Relaxed structures: Na2Ga2GeSe6

In Na2Ga2GeSe6, one Ge atom in 4 was replaced by Al or In. All runs used one cell of 44 atoms, in which the atoms and the lattice relaxed.

Na2Ga2GeSe6 (Fdd2), relaxed in r2SCAN:
{"group": "Fdd2", "cell": {"a": 13.228, "b": 23.863, "c": 7.638}, "sites": [["Ga", "16b", 0.1105, 0.3832, 0.9651], ["Ge", "8a", 0, 0, 0.7507], ["Na", "16b", 0.0845, 0.2955, 0.5032], ["Se", "16b", 0.0473, 0.0765, 0.9274], ["Se", "16b", 0.0634, 0.1396, 0.4287], ["Se", "16b", 0.1082, 0.2274, 0.8254]]}

Na2Ga2GeSe6 (Fdd2), relaxed in PBEsol:
{"group": "Fdd2", "cell": {"a": 13.165, "b": 23.56, "c": 7.593}, "sites": [["Ga", "16b", 0.1106, 0.1165, 0.5343], ["Ge", "8a", 0, 0, 0.247], ["Na", "16b", 0.086, 0.2045, 0.9999], ["Se", "16b", 0.0435, 0.4215, 0.5696], ["Se", "16b", 0.0635, 0.3587, 0.0728], ["Se", "16b", 0.1071, 0.2711, 0.6747]]}

Na2Ga2GeSe6 (Fdd2), relaxed in r2SCAN+rVV10:
{"group": "Fdd2", "cell": {"a": 13.203, "b": 23.625, "c": 7.523}, "sites": [["Ga", "16b", 0.1112, 0.1165, 0.5361], ["Ge", "8a", 0, 0, 0.246], ["Na", "16b", 0.084, 0.2043, 0.9978], ["Se", "16b", 0.046, 0.4223, 0.5683], ["Se", "16b", 0.062, 0.3594, 0.0757], ["Se", "16b", 0.1079, 0.2717, 0.6739]]}

Al substituting for Ge in Na2Ga2GeSe6 (Fdd2), 1 in 4, spin-polarized, relaxed in r2SCAN:
{"group": "C2", "cell": {"a": 13.166, "b": 7.613, "c": 23.963, "beta": 90.57}, "sites": [["Al", "2a", 0, 0.7714, 0], ["Ga", "4c", 0.1101, 0.4827, 0.1142], ["Ga", "4c", 0.1151, 0.9515, 0.6159], ["Ga", "4c", 0.1334, 0.2028, 0.3655], ["Ga", "4c", 0.1411, 0.7259, 0.8679], ["Ge", "2b", 0, 0.235, 0.5], ["Ge", "4c", 0.2419, 0.4961, 0.2513], ["Na", "4c", 0.0687, 0.0126, 0.1942], ["Na", "4c", 0.0938, 0.4934, 0.7072], ["Na", "4c", 0.1612, 0.2716, 0.9619], ["Na", "4c", 0.1656, 0.7402, 0.4514], ["Se", "4c", 0.0433, 0.4138, 0.4236], ["Se", "4c", 0.0529, 0.9456, 0.9222], ["Se", "4c", 0.058, 0.9158, 0.3595], ["Se", "4c", 0.0646, 0.439, 0.8632], ["Se", "4c", 0.1002, 0.3162, 0.2718], ["Se", "4c", 0.1159, 0.821, 0.7717], ["Se", "4c", 0.1432, 0.0586, 0.5215], ["Se", "4c", 0.1452, 0.6024, 0.024], ["Se", "4c", 0.1839, 0.1921, 0.1049], ["Se", "4c", 0.1916, 0.6648, 0.6115], ["Se", "4c", 0.1988, 0.6842, 0.1771], ["Se", "4c", 0.2086, 0.1676, 0.6711]]}

Al substituting for Ge in Na2Ga2GeSe6 (Fdd2), 1 in 4, spin-polarized, relaxed in PBEsol:
{"group": "C2", "cell": {"a": 13.086, "b": 7.565, "c": 23.673, "beta": 90.48}, "sites": [["Al", "2a", 0, 0.7716, 0], ["Ga", "4c", 0.1121, 0.4798, 0.1131], ["Ga", "4c", 0.1148, 0.9545, 0.6156], ["Ga", "4c", 0.1341, 0.2056, 0.3653], ["Ga", "4c", 0.139, 0.7252, 0.8673], ["Ge", "2b", 0, 0.2402, 0.5], ["Ge", "4c", 0.2438, 0.4982, 0.251], ["Na", "4c", 0.0733, 0.0068, 0.1953], ["Na", "4c", 0.0934, 0.4915, 0.7054], ["Na", "4c", 0.1612, 0.2688, 0.9586], ["Na", "4c", 0.1634, 0.7394, 0.452], ["Se", "4c", 0.0396, 0.4192, 0.4215], ["Se", "4c", 0.0481, 0.9477, 0.9202], ["Se", "4c", 0.0585, 0.9163, 0.3579], ["Se", "4c", 0.0621, 0.4365, 0.8602], ["Se", "4c", 0.1004, 0.3169, 0.2703], ["Se", "4c", 0.113, 0.8193, 0.7698], ["Se", "4c", 0.1444, 0.0615, 0.5201], ["Se", "4c", 0.1467, 0.5985, 0.0214], ["Se", "4c", 0.1858, 0.1873, 0.1036], ["Se", "4c", 0.1911, 0.6654, 0.6091], ["Se", "4c", 0.2054, 0.6851, 0.1741], ["Se", "4c", 0.2119, 0.1718, 0.6695]]}

Al substituting for Ge in Na2Ga2GeSe6 (Fdd2), 1 in 4, spin-polarized, relaxed in r2SCAN+rVV10:
{"group": "C2", "cell": {"a": 13.119, "b": 7.503, "c": 23.764, "beta": 90.52}, "sites": [["Al", "2a", 0, 0.777, 0], ["Ga", "4c", 0.1104, 0.4836, 0.1139], ["Ga", "4c", 0.1163, 0.9478, 0.6155], ["Ga", "4c", 0.1319, 0.2001, 0.3649], ["Ga", "4c", 0.1413, 0.7261, 0.8676], ["Ge", "2b", 0, 0.2351, 0.5], ["Ge", "4c", 0.2408, 0.4995, 0.2515], ["Na", "4c", 0.0672, 0.0135, 0.1938], ["Na", "4c", 0.0955, 0.4912, 0.7083], ["Na", "4c", 0.1609, 0.2739, 0.9619], ["Na", "4c", 0.1665, 0.7377, 0.4501], ["Se", "4c", 0.0413, 0.4155, 0.4225], ["Se", "4c", 0.0527, 0.9513, 0.9211], ["Se", "4c", 0.056, 0.9098, 0.3581], ["Se", "4c", 0.0638, 0.4364, 0.8621], ["Se", "4c", 0.0987, 0.3165, 0.2709], ["Se", "4c", 0.1164, 0.8225, 0.7708], ["Se", "4c", 0.1437, 0.0557, 0.5204], ["Se", "4c", 0.1458, 0.6059, 0.0233], ["Se", "4c", 0.1842, 0.1893, 0.104], ["Se", "4c", 0.1936, 0.6581, 0.6111], ["Se", "4c", 0.1996, 0.6901, 0.1765], ["Se", "4c", 0.2101, 0.1703, 0.6696]]}

Al substituting for Ge in Na2Ga2GeSe6 (Fdd2), 1 in 4, spin-polarized, relaxed in HSE06:
{"group": "C2", "cell": {"a": 13.14, "b": 7.708, "c": 24.048, "beta": 90.62}, "sites": [["Al", "2a", 0, 0.7687, 0], ["Ga", "4c", 0.1084, 0.4847, 0.1146], ["Ga", "4c", 0.114, 0.9538, 0.6163], ["Ga", "4c", 0.1345, 0.2046, 0.3661], ["Ga", "4c", 0.1422, 0.726, 0.868], ["Ge", "2b", 0, 0.2329, 0.5], ["Ge", "4c", 0.242, 0.4927, 0.2513], ["Na", "4c", 0.0718, 0.0091, 0.1971], ["Na", "4c", 0.0941, 0.4938, 0.7059], ["Na", "4c", 0.1613, 0.2739, 0.9626], ["Na", "4c", 0.164, 0.7406, 0.4527], ["Se", "4c", 0.0438, 0.4109, 0.4243], ["Se", "4c", 0.054, 0.943, 0.9229], ["Se", "4c", 0.0603, 0.9197, 0.3605], ["Se", "4c", 0.0671, 0.4418, 0.8645], ["Se", "4c", 0.1002, 0.3159, 0.2723], ["Se", "4c", 0.1163, 0.8185, 0.7721], ["Se", "4c", 0.1432, 0.0592, 0.5221], ["Se", "4c", 0.1454, 0.6029, 0.0246], ["Se", "4c", 0.1813, 0.1961, 0.1048], ["Se", "4c", 0.1895, 0.6694, 0.6121], ["Se", "4c", 0.1993, 0.6792, 0.1775], ["Se", "4c", 0.2082, 0.1643, 0.6722]]}

In substituting for Ge in Na2Ga2GeSe6 (Fdd2), 1 in 4, spin-polarized, relaxed in r2SCAN:
{"group": "C2", "cell": {"a": 13.174, "b": 7.627, "c": 24.18, "beta": 90.35}, "sites": [["Ga", "4c", 0.112, 0.962, 0.6147], ["Ga", "4c", 0.1214, 0.4697, 0.1152], ["Ga", "4c", 0.1313, 0.7205, 0.8616], ["Ga", "4c", 0.1381, 0.2112, 0.3678], ["Ge", "2b", 0, 0.249, 0.5], ["Ge", "4c", 0.2498, 0.4944, 0.2529], ["In", "2a", 0, 0.7628, 0], ["Na", "4c", 0.0778, 0.0045, 0.2004], ["Na", "4c", 0.0843, 0.4962, 0.6977], ["Na", "4c", 0.164, 0.7503, 0.4564], ["Na", "4c", 0.1642, 0.2704, 0.9488], ["Se", "4c", 0.0467, 0.4252, 0.4241], ["Se", "4c", 0.0488, 0.9474, 0.9141], ["Se", "4c", 0.0528, 0.4361, 0.8591], ["Se", "4c", 0.0621, 0.9246, 0.363], ["Se", "4c", 0.1069, 0.3181, 0.2741], ["Se", "4c", 0.1081, 0.8148, 0.7662], ["Se", "4c", 0.1426, 0.0741, 0.5221], ["Se", "4c", 0.1564, 0.5731, 0.0237], ["Se", "4c", 0.1881, 0.6755, 0.6073], ["Se", "4c", 0.1947, 0.1787, 0.1113], ["Se", "4c", 0.2058, 0.1719, 0.6709], ["Se", "4c", 0.2082, 0.6763, 0.1773]]}

In substituting for Ge in Na2Ga2GeSe6 (Fdd2), 1 in 4, spin-polarized, relaxed in PBEsol:
{"group": "C2", "cell": {"a": 13.084, "b": 7.582, "c": 23.906, "beta": 90.2}, "sites": [["Ga", "4c", 0.1131, 0.959, 0.6145], ["Ga", "4c", 0.121, 0.4731, 0.1147], ["Ga", "4c", 0.1321, 0.724, 0.8617], ["Ga", "4c", 0.1367, 0.2094, 0.3671], ["Ge", "2b", 0, 0.2454, 0.5], ["Ge", "4c", 0.2484, 0.4967, 0.2531], ["In", "2a", 0, 0.7708, 0], ["Na", "4c", 0.0798, 0.0016, 0.2005], ["Na", "4c", 0.0886, 0.4913, 0.6998], ["Na", "4c", 0.1629, 0.274, 0.9491], ["Na", "4c", 0.1631, 0.7437, 0.454], ["Se", "4c", 0.0414, 0.4236, 0.4223], ["Se", "4c", 0.0467, 0.955, 0.9127], ["Se", "4c", 0.0533, 0.4373, 0.8572], ["Se", "4c", 0.061, 0.9205, 0.3602], ["Se", "4c", 0.1042, 0.3175, 0.2726], ["Se", "4c", 0.108, 0.8161, 0.7651], ["Se", "4c", 0.1441, 0.0676, 0.5203], ["Se", "4c", 0.1572, 0.579, 0.0224], ["Se", "4c", 0.1892, 0.6704, 0.6067], ["Se", "4c", 0.1939, 0.1797, 0.1089], ["Se", "4c", 0.2106, 0.1731, 0.6685], ["Se", "4c", 0.2116, 0.6804, 0.1759]]}

In substituting for Ge in Na2Ga2GeSe6 (Fdd2), 1 in 4, spin-polarized, relaxed in r2SCAN+rVV10:
{"group": "C2", "cell": {"a": 13.145, "b": 7.506, "c": 23.972, "beta": 90.3}, "sites": [["Ga", "4c", 0.1129, 0.9613, 0.6144], ["Ga", "4c", 0.1225, 0.4674, 0.1146], ["Ga", "4c", 0.13, 0.7186, 0.8611], ["Ga", "4c", 0.1375, 0.2105, 0.3674], ["Ge", "2b", 0, 0.2532, 0.5], ["Ge", "4c", 0.2499, 0.9977, 0.7473], ["In", "2a", 0, 0.765, 0], ["Na", "4c", 0.0779, 0.0037, 0.2005], ["Na", "4c", 0.0829, 0.4959, 0.697], ["Na", "4c", 0.165, 0.7511, 0.4557], ["Na", "4c", 0.1657, 0.2698, 0.9471], ["Se", "4c", 0.0458, 0.4305, 0.4231], ["Se", "4c", 0.0472, 0.9506, 0.913], ["Se", "4c", 0.0505, 0.431, 0.8575], ["Se", "4c", 0.0605, 0.9206, 0.362], ["Se", "4c", 0.1068, 0.3187, 0.2732], ["Se", "4c", 0.1076, 0.8153, 0.7652], ["Se", "4c", 0.1429, 0.0756, 0.5213], ["Se", "4c", 0.1568, 0.572, 0.0225], ["Se", "4c", 0.1897, 0.6714, 0.6062], ["Se", "4c", 0.1968, 0.1728, 0.1107], ["Se", "4c", 0.2072, 0.1766, 0.67], ["Se", "4c", 0.2096, 0.6807, 0.1761]]}

In substituting for Ge in Na2Ga2GeSe6 (Fdd2), 1 in 4, spin-polarized, relaxed in HSE06:
{"group": "C2", "cell": {"a": 13.151, "b": 7.726, "c": 24.249, "beta": 90.43}, "sites": [["Ga", "4c", 0.1103, 0.9648, 0.6151], ["Ga", "4c", 0.1197, 0.4721, 0.116], ["Ga", "4c", 0.1318, 0.7203, 0.8618], ["Ga", "4c", 0.1396, 0.2136, 0.3685], ["Ge", "2b", 0, 0.2482, 0.5], ["Ge", "4c", 0.2498, 0.9912, 0.7472], ["In", "2a", 0, 0.758, 0], ["Na", "4c", 0.0807, 0.0018, 0.2025], ["Na", "4c", 0.0846, 0.496, 0.6974], ["Na", "4c", 0.1625, 0.7518, 0.4582], ["Na", "4c", 0.1629, 0.2689, 0.9505], ["Se", "4c", 0.0476, 0.4233, 0.4249], ["Se", "4c", 0.0485, 0.9431, 0.9148], ["Se", "4c", 0.0554, 0.4379, 0.8605], ["Se", "4c", 0.065, 0.9293, 0.3641], ["Se", "4c", 0.1074, 0.3178, 0.2746], ["Se", "4c", 0.108, 0.813, 0.7666], ["Se", "4c", 0.1425, 0.0761, 0.5227], ["Se", "4c", 0.1565, 0.5725, 0.0245], ["Se", "4c", 0.1853, 0.6809, 0.6077], ["Se", "4c", 0.1926, 0.1832, 0.1111], ["Se", "4c", 0.2049, 0.1688, 0.672], ["Se", "4c", 0.2088, 0.6717, 0.1779]]}
